Relaxed surfaces of Cu13Si2 (P-1)

Miller indices refer to the conventional cell with roughly a = 4.5 Å, b = 6.3 Å, c = 6.8 Å, alpha = 70.7°, beta = 83.6°, gamma = 88.4°. A slab's termination, or an adsorbate's site, needn't be the most stable one. Unless it was free, the lattice is the bulk crystal's, which may come from another functional.

A (031) slab (52 Cu and 8 Si atoms), relaxed in RPBE:
60
Lattice="4.4985 0 0 -2.0625 19.4887 0 0 0 20.6725" pbc="T T F"
Cu 0.121 4.95 7.144
Cu 0.125 10.241 7.14
Si 2.436 16.777 7.104
Cu 0.262 18.039 7.11
Cu -1.984 19.322 7.128
Cu 2.347 1.145 7.152
Si 0.091 2.385 7.209
Cu 2.361 3.674 7.158
Cu 2.388 6.318 7.18
Cu 0.136 7.592 7.159
Cu 2.383 8.941 7.192
Cu 2.419 11.581 7.151
Cu 0.196 12.881 7.157
Cu 2.426 14.248 7.206
Cu 0.142 15.514 7.151
Cu 0.899 6.323 9.233
Si 3.131 10.258 9.179
Cu -1.214 17.944 9.246
Cu 0.853 1.07 9.269
Cu 3.111 2.408 9.321
Cu 0.833 3.689 9.259
Cu 3.118 5.04 9.257
Cu 3.139 7.678 9.325
Cu 0.845 8.956 9.289
Cu 0.952 11.522 9.271
Cu -1.295 12.819 9.288
Cu 0.96 14.113 9.311
Si -1.233 15.38 9.338
Cu 1.062 16.665 9.274
Cu 1.026 19.279 9.295
Si 3.847 3.69 11.335
Cu -0.525 11.391 11.347
Cu 3.828 1.125 11.426
Cu 1.552 2.404 11.398
Cu 1.654 4.956 11.361
Cu -0.589 6.25 11.384
Cu 1.663 7.547 11.402
Cu 1.769 10.113 11.383
Cu 1.716 12.746 11.439
Cu -0.503 14.029 11.416
Cu 1.781 15.38 11.413
Cu -0.497 16.661 11.351
Cu 1.761 17.999 11.404
Cu -0.474 19.278 11.377
Si -0.517 8.812 11.493
Cu 2.472 3.555 13.522
Cu 0.188 4.821 13.467
Cu 2.418 6.188 13.516
Cu 0.195 7.488 13.522
Cu 2.49 8.828 13.533
Cu 0.232 10.129 13.481
Cu 2.478 11.477 13.514
Cu 0.226 12.752 13.492
Cu 2.493 14.119 13.528
Cu 0.253 15.395 13.514
Si 2.523 16.684 13.464
Cu 0.267 17.925 13.521
Cu -1.963 19.236 13.544
Cu 2.352 1.03 13.562
Si 0.178 2.292 13.568

A (031) slab with O added as an adsorbate (104 Cu, 1 O and 16 Si atoms), relaxed in RPBE with the first 60 atoms held:
121
Lattice="8.9971 0 0 -2.0625 19.4887 0 0 0 20.6725" pbc="T T F"
Cu 2.347 1.145 5.902
Cu 6.846 1.145 5.902
Cu 2.361 3.674 5.908
Cu 6.859 3.674 5.908
Cu 0.121 4.95 5.894
Cu 4.62 4.95 5.894
Cu 2.388 6.318 5.93
Cu 6.887 6.318 5.93
Cu 0.136 7.592 5.909
Cu 4.635 7.592 5.909
Cu 2.383 8.941 5.942
Cu 6.881 8.941 5.942
Cu 0.125 10.241 5.89
Cu 4.623 10.241 5.89
Cu 2.419 11.581 5.901
Cu 6.918 11.581 5.901
Cu 0.196 12.881 5.907
Cu 4.695 12.881 5.907
Cu 0.142 15.514 5.901
Cu 4.64 15.514 5.901
Si 2.436 16.777 5.854
Si 6.934 16.777 5.854
Cu 0.262 18.039 5.86
Cu 4.761 18.039 5.86
Cu -1.984 19.322 5.878
Cu 2.515 19.322 5.878
Si 0.091 2.385 5.959
Si 4.59 2.385 5.959
Cu 2.426 14.248 5.956
Cu 6.925 14.248 5.956
Si 3.131 10.258 7.929
Si 7.629 10.258 7.929
Cu 0.853 1.07 8.019
Cu 5.352 1.07 8.019
Cu 0.833 3.689 8.009
Cu 5.332 3.689 8.009
Cu 3.118 5.04 8.007
Cu 7.616 5.04 8.007
Cu 0.899 6.323 7.983
Cu 5.397 6.323 7.983
Cu 0.845 8.956 8.039
Cu 5.343 8.956 8.039
Cu 0.952 11.522 8.021
Cu 5.45 11.522 8.021
Cu -1.295 12.819 8.038
Cu 3.203 12.819 8.038
Cu 1.062 16.665 8.024
Cu 5.56 16.665 8.024
Cu -1.214 17.944 7.996
Cu 3.284 17.944 7.996
Cu 1.026 19.279 8.045
Cu 5.525 19.279 8.045
Cu 3.111 2.408 8.071
Cu 7.61 2.408 8.071
Cu 3.139 7.678 8.075
Cu 7.638 7.678 8.075
Cu 0.96 14.113 8.061
Cu 5.459 14.113 8.061
Si -1.233 15.38 8.088
Si 3.266 15.38 8.088
Si 8.33 3.716 10.042
Si 3.85 3.688 10.061
Cu 1.645 4.949 10.13
Cu 6.161 4.952 10.128
Cu 3.906 6.253 10.125
Cu 1.663 7.556 10.142
Cu 6.155 7.551 10.141
Cu 1.767 10.119 10.127
Cu 6.263 10.113 10.128
Cu -0.527 11.39 10.092
Cu 3.972 11.392 10.092
Cu -0.496 16.65 10.105
Cu 4.002 16.653 10.107
Cu 1.754 17.991 10.149
Cu -0.474 19.269 10.124
Cu 4.016 19.265 10.11
Cu 3.826 1.121 10.178
Cu 8.317 1.14 10.236
Cu 1.518 2.405 10.196
Cu 6.058 2.407 10.169
Cu -0.589 6.256 10.15
Si -0.522 8.827 10.23
Si 3.974 8.821 10.228
Cu 1.714 12.743 10.186
Cu 6.213 12.74 10.184
Cu -0.505 14.02 10.166
Cu 3.994 14.02 10.163
Cu 1.782 15.372 10.158
Cu 6.279 15.375 10.158
Cu 6.266 17.994 10.154
Cu 2.548 3.524 12.207
Cu 0.164 4.886 12.215
Cu 4.664 4.853 12.198
Cu 0.23 10.128 12.229
Cu 4.725 10.126 12.226
Cu 0.225 12.738 12.244
Cu 4.724 12.734 12.243
Si 2.519 16.649 12.212
Si 7.02 16.619 12.219
Cu 6.829 0.952 12.281
Si 4.683 2.241 12.329
Cu 2.412 6.198 12.255
Cu 6.882 6.23 12.258
Cu 0.191 7.515 12.266
Cu 4.676 7.508 12.265
Cu 2.482 8.834 12.277
Cu 6.982 8.84 12.277
Cu 2.475 11.472 12.26
Cu 6.974 11.472 12.258
Cu 2.499 14.104 12.278
Cu 6.999 14.101 12.285
Cu 0.264 15.369 12.268
Cu 4.759 15.356 12.272
Cu 0.274 17.889 12.281
Cu 4.767 17.869 12.274
Cu -1.956 19.129 12.345
Cu 2.549 19.167 12.299
Cu 2.438 0.977 12.355
Si 0.317 2.009 12.415
Cu 6.835 3.55 12.35
O 8.627 3.206 13.339

A (031) slab with O added as an adsorbate (104 Cu, 1 O and 16 Si atoms), relaxed in RPBE with the first 60 atoms held:
121
Lattice="8.9971 0 0 -2.0625 19.4887 0 0 0 20.6725" pbc="T T F"
Cu 2.347 1.145 5.902
Cu 6.846 1.145 5.902
Cu 2.361 3.674 5.908
Cu 6.859 3.674 5.908
Cu 0.121 4.95 5.894
Cu 4.62 4.95 5.894
Cu 2.388 6.318 5.93
Cu 6.887 6.318 5.93
Cu 0.136 7.592 5.909
Cu 4.635 7.592 5.909
Cu 2.383 8.941 5.942
Cu 6.881 8.941 5.942
Cu 0.125 10.241 5.89
Cu 4.623 10.241 5.89
Cu 2.419 11.581 5.901
Cu 6.918 11.581 5.901
Cu 0.196 12.881 5.907
Cu 4.695 12.881 5.907
Cu 0.142 15.514 5.901
Cu 4.64 15.514 5.901
Si 2.436 16.777 5.854
Si 6.934 16.777 5.854
Cu 0.262 18.039 5.86
Cu 4.761 18.039 5.86
Cu -1.984 19.322 5.878
Cu 2.515 19.322 5.878
Si 0.091 2.385 5.959
Si 4.59 2.385 5.959
Cu 2.426 14.248 5.956
Cu 6.925 14.248 5.956
Si 3.131 10.258 7.929
Si 7.629 10.258 7.929
Cu 0.853 1.07 8.019
Cu 5.352 1.07 8.019
Cu 0.833 3.689 8.009
Cu 5.332 3.689 8.009
Cu 3.118 5.04 8.007
Cu 7.616 5.04 8.007
Cu 0.899 6.323 7.983
Cu 5.397 6.323 7.983
Cu 0.845 8.956 8.039
Cu 5.343 8.956 8.039
Cu 0.952 11.522 8.021
Cu 5.45 11.522 8.021
Cu -1.295 12.819 8.038
Cu 3.203 12.819 8.038
Cu 1.062 16.665 8.024
Cu 5.56 16.665 8.024
Cu -1.214 17.944 7.996
Cu 3.284 17.944 7.996
Cu 1.026 19.279 8.045
Cu 5.525 19.279 8.045
Cu 3.111 2.408 8.071
Cu 7.61 2.408 8.071
Cu 3.139 7.678 8.075
Cu 7.638 7.678 8.075
Cu 0.96 14.113 8.061
Cu 5.459 14.113 8.061
Si -1.233 15.38 8.088
Si 3.266 15.38 8.088
Cu 1.552 2.402 10.145
Cu 6.048 2.406 10.144
Si 3.836 3.682 10.088
Si 8.339 3.686 10.087
Cu 1.651 4.951 10.109
Cu 6.147 4.954 10.109
Cu -0.593 6.241 10.129
Cu 3.904 6.242 10.131
Cu 1.66 7.538 10.145
Cu 6.156 7.535 10.144
Cu 1.77 10.108 10.121
Cu 6.269 10.098 10.125
Cu -0.521 11.375 10.086
Cu 3.977 11.384 10.089
Cu -0.505 14.018 10.146
Cu -0.515 16.658 10.083
Cu 1.75 18.009 10.128
Cu 6.267 18 10.137
Cu -0.476 19.278 10.13
Cu 4.023 19.285 10.115
Cu 3.83 1.121 10.176
Cu 8.325 1.128 10.175
Si -0.521 8.8 10.235
Si 3.98 8.808 10.24
Cu 6.215 12.731 10.175
Cu 1.731 12.762 10.205
Cu 3.999 14.039 10.189
Cu 1.785 15.399 10.224
Cu 6.256 15.379 10.193
Cu 3.982 16.668 10.158
Cu 0.184 4.815 12.214
Cu 4.679 4.819 12.217
Cu 0.225 10.094 12.223
Cu 4.73 10.095 12.231
Cu 0.217 12.706 12.226
Cu 4.738 12.687 12.221
Cu 0.173 15.37 12.212
Si 7.04 16.698 12.215
Cu 4.82 17.993 12.221
Cu 2.371 1.032 12.312
Cu 6.855 1.063 12.316
Si 0.182 2.293 12.311
Si 4.678 2.304 12.316
Cu 2.463 3.552 12.273
Cu 6.964 3.569 12.268
Cu 2.414 6.177 12.264
Cu 6.914 6.18 12.264
Cu 0.193 7.469 12.264
Cu 4.69 7.47 12.266
Cu 2.486 8.806 12.272
Cu 6.985 8.802 12.275
Cu 2.471 11.421 12.252
Cu 6.978 11.43 12.254
Cu 2.458 13.996 12.333
Cu 7.004 14.039 12.263
Si 2.434 16.794 12.271
Cu 0.251 17.919 12.282
Cu 2.548 19.243 12.297
Cu -1.942 19.266 12.298
Cu 4.9 15.4 12.359
O 3.12 15.711 13.339

A (031) slab with O added as an adsorbate (104 Cu, 1 O and 16 Si atoms), relaxed in RPBE with the first 60 atoms held:
121
Lattice="8.9971 0 0 -2.0625 19.4887 0 0 0 20.6725" pbc="T T F"
Cu 2.347 1.145 5.902
Cu 6.846 1.145 5.902
Cu 2.361 3.674 5.908
Cu 6.859 3.674 5.908
Cu 0.121 4.95 5.894
Cu 4.62 4.95 5.894
Cu 2.388 6.318 5.93
Cu 6.887 6.318 5.93
Cu 0.136 7.592 5.909
Cu 4.635 7.592 5.909
Cu 2.383 8.941 5.942
Cu 6.881 8.941 5.942
Cu 0.125 10.241 5.89
Cu 4.623 10.241 5.89
Cu 2.419 11.581 5.901
Cu 6.918 11.581 5.901
Cu 0.196 12.881 5.907
Cu 4.695 12.881 5.907
Cu 0.142 15.514 5.901
Cu 4.64 15.514 5.901
Si 2.436 16.777 5.854
Si 6.934 16.777 5.854
Cu 0.262 18.039 5.86
Cu 4.761 18.039 5.86
Cu -1.984 19.322 5.878
Cu 2.515 19.322 5.878
Si 0.091 2.385 5.959
Si 4.59 2.385 5.959
Cu 2.426 14.248 5.956
Cu 6.925 14.248 5.956
Si 3.131 10.258 7.929
Si 7.629 10.258 7.929
Cu 0.853 1.07 8.019
Cu 5.352 1.07 8.019
Cu 0.833 3.689 8.009
Cu 5.332 3.689 8.009
Cu 3.118 5.04 8.007
Cu 7.616 5.04 8.007
Cu 0.899 6.323 7.983
Cu 5.397 6.323 7.983
Cu 0.845 8.956 8.039
Cu 5.343 8.956 8.039
Cu 0.952 11.522 8.021
Cu 5.45 11.522 8.021
Cu -1.295 12.819 8.038
Cu 3.203 12.819 8.038
Cu 1.062 16.665 8.024
Cu 5.56 16.665 8.024
Cu -1.214 17.944 7.996
Cu 3.284 17.944 7.996
Cu 1.026 19.279 8.045
Cu 5.525 19.279 8.045
Cu 3.111 2.408 8.071
Cu 7.61 2.408 8.071
Cu 3.139 7.678 8.075
Cu 7.638 7.678 8.075
Cu 0.96 14.113 8.061
Cu 5.459 14.113 8.061
Si -1.233 15.38 8.088
Si 3.266 15.38 8.088
Cu 1.543 2.409 10.14
Cu 6.049 2.418 10.133
Si 3.841 3.677 10.091
Si 8.338 3.697 10.086
Cu 1.649 4.961 10.107
Cu 6.151 4.969 10.107
Cu 3.904 6.243 10.135
Cu -0.593 6.257 10.13
Cu 1.659 7.549 10.144
Cu 6.155 7.551 10.146
Cu 1.771 10.11 10.125
Cu 6.264 10.111 10.127
Cu -0.524 11.388 10.094
Cu 3.973 11.391 10.095
Cu -0.517 14.017 10.146
Cu -0.502 16.67 10.115
Cu 3.975 16.678 10.132
Cu 6.259 17.998 10.119
Cu -0.471 19.269 10.139
Cu 4.002 19.287 10.147
Cu 3.82 1.114 10.189
Cu 8.322 1.125 10.159
Si -0.521 8.827 10.235
Si 3.978 8.812 10.238
Cu 1.718 12.746 10.182
Cu 6.21 12.743 10.184
Cu 3.988 14.036 10.151
Cu 1.758 15.404 10.203
Cu 6.268 15.383 10.167
Cu 1.758 17.997 10.197
Cu 0.18 4.833 12.213
Cu 4.681 4.846 12.217
Cu 0.228 10.115 12.233
Cu 4.728 10.12 12.232
Cu 0.218 12.715 12.237
Cu 4.717 12.739 12.235
Cu 0.214 15.326 12.228
Si 7.015 16.662 12.212
Cu 4.831 17.929 12.212
Cu 2.299 1.086 12.291
Cu 6.87 1.062 12.295
Si 0.153 2.317 12.318
Si 4.682 2.334 12.303
Cu 2.463 3.592 12.263
Cu 6.955 3.575 12.263
Cu 2.413 6.201 12.264
Cu 6.914 6.198 12.265
Cu 0.191 7.491 12.265
Cu 4.691 7.493 12.268
Cu 2.486 8.822 12.276
Cu 6.984 8.824 12.277
Cu 2.477 11.449 12.257
Cu 6.968 11.459 12.259
Cu 2.489 14.052 12.295
Cu 6.984 14.079 12.277
Cu 4.798 15.375 12.306
Si 2.645 16.46 12.299
Cu -1.988 19.267 12.276
Cu 0.143 17.924 12.351
Cu 2.527 19.393 12.393
O 1.971 17.62 13.289

A (031) slab with CO added as an adsorbate (1 C, 104 Cu, 1 O and 16 Si atoms), relaxed in RPBE with the first 60 atoms held:
122
Lattice="8.9971 0 0 -2.0625 19.4887 0 0 0 20.6725" pbc="T T F"
Cu 2.347 1.145 5.902
Cu 6.846 1.145 5.902
Cu 2.361 3.674 5.908
Cu 6.859 3.674 5.908
Cu 0.121 4.95 5.894
Cu 4.62 4.95 5.894
Cu 2.388 6.318 5.93
Cu 6.887 6.318 5.93
Cu 0.136 7.592 5.909
Cu 4.635 7.592 5.909
Cu 2.383 8.941 5.942
Cu 6.881 8.941 5.942
Cu 0.125 10.241 5.89
Cu 4.623 10.241 5.89
Cu 2.419 11.581 5.901
Cu 6.918 11.581 5.901
Cu 0.196 12.881 5.907
Cu 4.695 12.881 5.907
Cu 0.142 15.514 5.901
Cu 4.64 15.514 5.901
Si 2.436 16.777 5.854
Si 6.934 16.777 5.854
Cu 0.262 18.039 5.86
Cu 4.761 18.039 5.86
Cu -1.984 19.322 5.878
Cu 2.515 19.322 5.878
Si 0.091 2.385 5.959
Si 4.59 2.385 5.959
Cu 2.426 14.248 5.956
Cu 6.925 14.248 5.956
Si 3.131 10.258 7.929
Si 7.629 10.258 7.929
Cu 0.853 1.07 8.019
Cu 5.352 1.07 8.019
Cu 0.833 3.689 8.009
Cu 5.332 3.689 8.009
Cu 3.118 5.04 8.007
Cu 7.616 5.04 8.007
Cu 0.899 6.323 7.983
Cu 5.397 6.323 7.983
Cu 0.845 8.956 8.039
Cu 5.343 8.956 8.039
Cu 0.952 11.522 8.021
Cu 5.45 11.522 8.021
Cu -1.295 12.819 8.038
Cu 3.203 12.819 8.038
Cu 1.062 16.665 8.024
Cu 5.56 16.665 8.024
Cu -1.214 17.944 7.996
Cu 3.284 17.944 7.996
Cu 1.026 19.279 8.045
Cu 5.525 19.279 8.045
Cu 3.111 2.408 8.071
Cu 7.61 2.408 8.071
Cu 3.139 7.678 8.075
Cu 7.638 7.678 8.075
Cu 0.96 14.113 8.061
Cu 5.459 14.113 8.061
Si -1.233 15.38 8.088
Si 3.266 15.38 8.088
Cu 1.542 2.394 10.146
Cu 6.042 2.397 10.146
Si 3.841 3.681 10.088
Si 8.34 3.685 10.088
Cu 1.649 4.945 10.11
Cu 6.151 4.949 10.108
Cu -0.592 6.248 10.133
Cu 3.906 6.235 10.132
Cu 1.666 7.534 10.14
Cu 6.156 7.541 10.139
Cu 6.28 10.113 10.144
Cu -0.522 11.37 10.059
Cu 3.968 11.381 10.077
Cu -0.501 16.651 10.103
Cu 3.997 16.66 10.1
Cu -0.484 19.274 10.125
Cu 4.015 19.276 10.127
Cu 3.819 1.122 10.176
Cu 8.315 1.123 10.177
Si 3.977 8.806 10.234
Cu 1.745 10.105 10.161
Cu 1.7 12.738 10.204
Cu 6.233 12.728 10.205
Cu -0.499 14.002 10.188
Cu 3.997 14.022 10.16
Cu 1.78 15.382 10.155
Cu 6.277 15.378 10.151
Cu 1.754 17.997 10.151
Cu 6.253 17.996 10.151
Si -0.507 8.815 10.267
Cu 0.183 4.809 12.218
Cu 4.683 4.804 12.214
Cu 4.731 10.115 12.215
Cu 2.51 11.465 12.241
Cu 4.725 12.749 12.231
Si 2.507 16.683 12.216
Si 7.006 16.683 12.212
Cu 2.346 1.022 12.313
Cu 6.845 1.026 12.315
Si 0.173 2.28 12.319
Si 4.672 2.278 12.319
Cu 2.466 3.542 12.265
Cu 6.966 3.545 12.266
Cu 2.418 6.172 12.263
Cu 6.915 6.168 12.262
Cu 0.202 7.467 12.267
Cu 4.693 7.468 12.259
Cu 2.495 8.806 12.274
Cu 6.979 8.779 12.261
Cu 0.239 10.118 12.323
Cu 6.965 11.471 12.334
Cu 0.225 12.755 12.324
Cu 2.496 14.116 12.271
Cu 6.98 14.157 12.272
Cu 0.263 15.387 12.267
Cu 4.737 15.396 12.26
Cu 0.257 17.917 12.269
Cu 4.756 17.923 12.274
Cu -1.97 19.23 12.295
Cu 2.529 19.23 12.296
C -0.526 11.414 13.729
O -0.507 11.446 14.909

A (031) slab with CO added as an adsorbate (1 C, 104 Cu, 1 O and 16 Si atoms), relaxed in RPBE with the first 60 atoms held:
122
Lattice="8.9971 0 0 -2.0625 19.4887 0 0 0 20.6725" pbc="T T F"
Cu 2.347 1.145 5.902
Cu 6.846 1.145 5.902
Cu 2.361 3.674 5.908
Cu 6.859 3.674 5.908
Cu 0.121 4.95 5.894
Cu 4.62 4.95 5.894
Cu 2.388 6.318 5.93
Cu 6.887 6.318 5.93
Cu 0.136 7.592 5.909
Cu 4.635 7.592 5.909
Cu 2.383 8.941 5.942
Cu 6.881 8.941 5.942
Cu 0.125 10.241 5.89
Cu 4.623 10.241 5.89
Cu 2.419 11.581 5.901
Cu 6.918 11.581 5.901
Cu 0.196 12.881 5.907
Cu 4.695 12.881 5.907
Cu 0.142 15.514 5.901
Cu 4.64 15.514 5.901
Si 2.436 16.777 5.854
Si 6.934 16.777 5.854
Cu 0.262 18.039 5.86
Cu 4.761 18.039 5.86
Cu -1.984 19.322 5.878
Cu 2.515 19.322 5.878
Si 0.091 2.385 5.959
Si 4.59 2.385 5.959
Cu 2.426 14.248 5.956
Cu 6.925 14.248 5.956
Si 3.131 10.258 7.929
Si 7.629 10.258 7.929
Cu 0.853 1.07 8.019
Cu 5.352 1.07 8.019
Cu 0.833 3.689 8.009
Cu 5.332 3.689 8.009
Cu 3.118 5.04 8.007
Cu 7.616 5.04 8.007
Cu 0.899 6.323 7.983
Cu 5.397 6.323 7.983
Cu 0.845 8.956 8.039
Cu 5.343 8.956 8.039
Cu 0.952 11.522 8.021
Cu 5.45 11.522 8.021
Cu -1.295 12.819 8.038
Cu 3.203 12.819 8.038
Cu 1.062 16.665 8.024
Cu 5.56 16.665 8.024
Cu -1.214 17.944 7.996
Cu 3.284 17.944 7.996
Cu 1.026 19.279 8.045
Cu 5.525 19.279 8.045
Cu 3.111 2.408 8.071
Cu 7.61 2.408 8.071
Cu 3.139 7.678 8.075
Cu 7.638 7.678 8.075
Cu 0.96 14.113 8.061
Cu 5.459 14.113 8.061
Si -1.233 15.38 8.088
Si 3.266 15.38 8.088
Cu 1.541 2.402 10.147
Cu 6.042 2.4 10.148
Si 3.841 3.688 10.089
Si 8.339 3.687 10.086
Cu 1.651 4.952 10.11
Cu 6.15 4.952 10.111
Cu -0.594 6.241 10.129
Cu 3.907 6.246 10.132
Cu 1.662 7.54 10.146
Cu 6.162 7.549 10.144
Cu 1.777 10.104 10.116
Cu 6.271 10.13 10.148
Cu -0.528 11.396 10.096
Cu 3.967 11.398 10.089
Cu -0.507 16.669 10.097
Cu 4.001 16.66 10.1
Cu -0.483 19.283 10.125
Cu 4.016 19.279 10.129
Cu 3.818 1.128 10.178
Cu 8.316 1.124 10.178
Si -0.522 8.807 10.225
Si 3.99 8.813 10.229
Cu 1.689 12.744 10.212
Cu 6.219 12.747 10.187
Cu -0.508 14.026 10.17
Cu 3.984 14.031 10.154
Cu 1.776 15.387 10.154
Cu 6.286 15.36 10.192
Cu 1.756 18.001 10.153
Cu 6.251 17.991 10.156
Cu 0.183 4.817 12.214
Cu 4.683 4.815 12.215
Cu 0.241 10.095 12.201
Cu 4.72 10.123 12.221
Cu 4.685 12.752 12.213
Cu 0.266 15.427 12.248
Si 2.515 16.688 12.212
Si 7.012 16.694 12.227
Cu 2.344 1.031 12.314
Cu 6.846 1.03 12.317
Si 0.173 2.293 12.323
Si 4.674 2.29 12.323
Cu 2.467 3.549 12.267
Cu 6.967 3.552 12.267
Cu 2.418 6.18 12.262
Cu 6.915 6.184 12.262
Cu 0.195 7.474 12.26
Cu 4.696 7.481 12.261
Cu 2.495 8.814 12.266
Cu 6.987 8.82 12.273
Cu 2.463 11.463 12.254
Cu 6.966 11.458 12.33
Cu 0.218 12.754 12.325
Cu 2.478 14.119 12.268
Cu 4.74 15.394 12.262
Cu 0.259 17.94 12.269
Cu 4.757 17.924 12.276
Cu -1.972 19.24 12.296
Cu 2.531 19.241 12.295
Cu 6.99 14.139 12.368
C -1.3 12.752 13.741
O -1.285 12.748 14.922

A (031) slab with CO added as an adsorbate (1 C, 104 Cu, 1 O and 16 Si atoms), relaxed in RPBE with the first 60 atoms held:
122
Lattice="8.9971 0 0 -2.0625 19.4887 0 0 0 20.6725" pbc="T T F"
Cu 2.347 1.145 5.902
Cu 6.846 1.145 5.902
Cu 2.361 3.674 5.908
Cu 6.859 3.674 5.908
Cu 0.121 4.95 5.894
Cu 4.62 4.95 5.894
Cu 2.388 6.318 5.93
Cu 6.887 6.318 5.93
Cu 0.136 7.592 5.909
Cu 4.635 7.592 5.909
Cu 2.383 8.941 5.942
Cu 6.881 8.941 5.942
Cu 0.125 10.241 5.89
Cu 4.623 10.241 5.89
Cu 2.419 11.581 5.901
Cu 6.918 11.581 5.901
Cu 0.196 12.881 5.907
Cu 4.695 12.881 5.907
Cu 0.142 15.514 5.901
Cu 4.64 15.514 5.901
Si 2.436 16.777 5.854
Si 6.934 16.777 5.854
Cu 0.262 18.039 5.86
Cu 4.761 18.039 5.86
Cu -1.984 19.322 5.878
Cu 2.515 19.322 5.878
Si 0.091 2.385 5.959
Si 4.59 2.385 5.959
Cu 2.426 14.248 5.956
Cu 6.925 14.248 5.956
Si 3.131 10.258 7.929
Si 7.629 10.258 7.929
Cu 0.853 1.07 8.019
Cu 5.352 1.07 8.019
Cu 0.833 3.689 8.009
Cu 5.332 3.689 8.009
Cu 3.118 5.04 8.007
Cu 7.616 5.04 8.007
Cu 0.899 6.323 7.983
Cu 5.397 6.323 7.983
Cu 0.845 8.956 8.039
Cu 5.343 8.956 8.039
Cu 0.952 11.522 8.021
Cu 5.45 11.522 8.021
Cu -1.295 12.819 8.038
Cu 3.203 12.819 8.038
Cu 1.062 16.665 8.024
Cu 5.56 16.665 8.024
Cu -1.214 17.944 7.996
Cu 3.284 17.944 7.996
Cu 1.026 19.279 8.045
Cu 5.525 19.279 8.045
Cu 3.111 2.408 8.071
Cu 7.61 2.408 8.071
Cu 3.139 7.678 8.075
Cu 7.638 7.678 8.075
Cu 0.96 14.113 8.061
Cu 5.459 14.113 8.061
Si -1.233 15.38 8.088
Si 3.266 15.38 8.088
Cu 1.543 2.392 10.146
Cu 6.044 2.393 10.147
Si 3.846 3.681 10.086
Si 8.337 3.674 10.077
Cu 1.661 4.945 10.108
Cu 6.157 4.942 10.101
Cu 3.917 6.243 10.122
Cu 6.172 7.536 10.146
Cu 1.778 10.112 10.116
Cu 6.28 10.11 10.114
Cu -0.522 11.389 10.084
Cu 3.979 11.393 10.089
Cu -0.501 16.659 10.105
Cu 3.997 16.656 10.105
Cu -0.481 19.273 10.127
Cu 4.017 19.272 10.128
Cu 3.82 1.121 10.177
Cu 8.318 1.115 10.177
Cu -0.572 6.254 10.176
Cu 1.654 7.538 10.187
Si 3.999 8.812 10.218
Cu 1.715 12.745 10.184
Cu 6.216 12.745 10.182
Cu -0.503 14.028 10.164
Cu 3.993 14.026 10.167
Cu 1.779 15.379 10.162
Cu 6.279 15.379 10.163
Cu 1.755 17.994 10.154
Cu 6.253 17.991 10.153
Si -0.489 8.772 10.294
Cu 0.191 4.752 12.192
Cu 4.689 4.796 12.212
Cu 2.455 6.149 12.245
Cu 2.527 8.851 12.247
Cu 4.744 10.137 12.216
Cu 0.243 10.153 12.203
Cu 0.228 12.753 12.242
Cu 4.729 12.751 12.242
Si 2.514 16.675 12.221
Si 7.012 16.675 12.22
Cu 2.352 1.013 12.314
Cu 6.853 1.017 12.318
Si 0.178 2.259 12.322
Si 4.682 2.269 12.322
Cu 2.484 3.527 12.264
Cu 6.963 3.534 12.267
Cu 6.886 6.155 12.25
Cu 4.696 7.48 12.254
Cu 6.975 8.838 12.251
Cu 2.484 11.485 12.253
Cu 6.98 11.482 12.25
Cu 2.497 14.122 12.28
Cu 6.995 14.12 12.279
Cu 0.255 15.39 12.269
Cu 4.755 15.392 12.27
Cu 0.264 17.914 12.276
Cu 4.76 17.916 12.277
Cu -1.965 19.219 12.297
Cu 2.534 19.223 12.296
Cu 0.209 7.464 12.402
C 0.316 7.288 14.259
O 0.356 7.213 15.408

A (113) slab (52 Cu and 8 Si atoms), relaxed in RPBE:
60
Lattice="7.7696 0 0 1.3985 11.2612 0 0 0 20.7319" pbc="T T F"
Cu 2.795 4.504 7.145
Si 4.107 6.742 7.1
Cu 1.527 6.787 7.146
Cu 5.447 8.952 7.109
Cu 1.486 2.22 7.201
Cu 4.086 2.215 7.229
Cu 6.645 2.228 7.18
Cu 7.982 4.475 7.154
Cu 5.349 4.564 7.249
Cu 6.687 6.74 7.176
Cu 2.852 8.942 7.157
Si 8.031 8.95 7.213
Cu 1.56 11.167 7.193
Cu 4.166 11.241 7.217
Cu 6.77 11.16 7.168
Si 1.501 3.747 9.178
Cu 4.179 8.166 9.246
Cu 0.186 1.446 9.26
Cu 5.386 1.437 9.266
Cu 6.68 3.758 9.296
Cu 2.891 5.982 9.267
Cu 8.035 5.952 9.303
Cu 6.77 8.201 9.307
Cu 8.056 10.437 9.325
Cu 2.91 10.451 9.304
Cu 5.446 10.463 9.274
Cu 2.76 1.504 9.385
Cu 4.069 3.702 9.388
Si 5.439 5.974 9.405
Cu 1.566 8.237 9.356
Si 6.702 0.665 11.327
Cu 8.072 2.936 11.344
Cu 1.612 5.134 11.347
Cu 4.106 0.686 11.429
Cu 5.461 2.881 11.436
Cu 2.86 7.449 11.427
Cu 5.483 7.463 11.406
Cu 4.205 9.663 11.375
Cu 6.77 9.698 11.425
Cu 1.481 0.656 11.465
Cu 4.185 5.193 11.472
Cu 6.756 5.202 11.466
Cu 8.094 7.437 11.458
Cu 1.591 9.734 11.486
Si 2.871 2.891 11.554
Cu 6.793 2.075 13.483
Cu 2.885 4.418 13.531
Cu 8.055 4.424 13.503
Cu 1.604 6.659 13.515
Cu 4.21 6.733 13.539
Si 5.509 8.95 13.519
Cu 1.576 2.135 13.587
Cu 4.159 2.164 13.578
Cu 5.496 4.411 13.552
Cu 6.77 6.74 13.564
Cu 8.092 8.948 13.623
Cu 2.918 8.957 13.574
Cu 4.243 11.113 13.586
Si 1.663 11.158 13.632
Cu 6.852 11.16 13.556
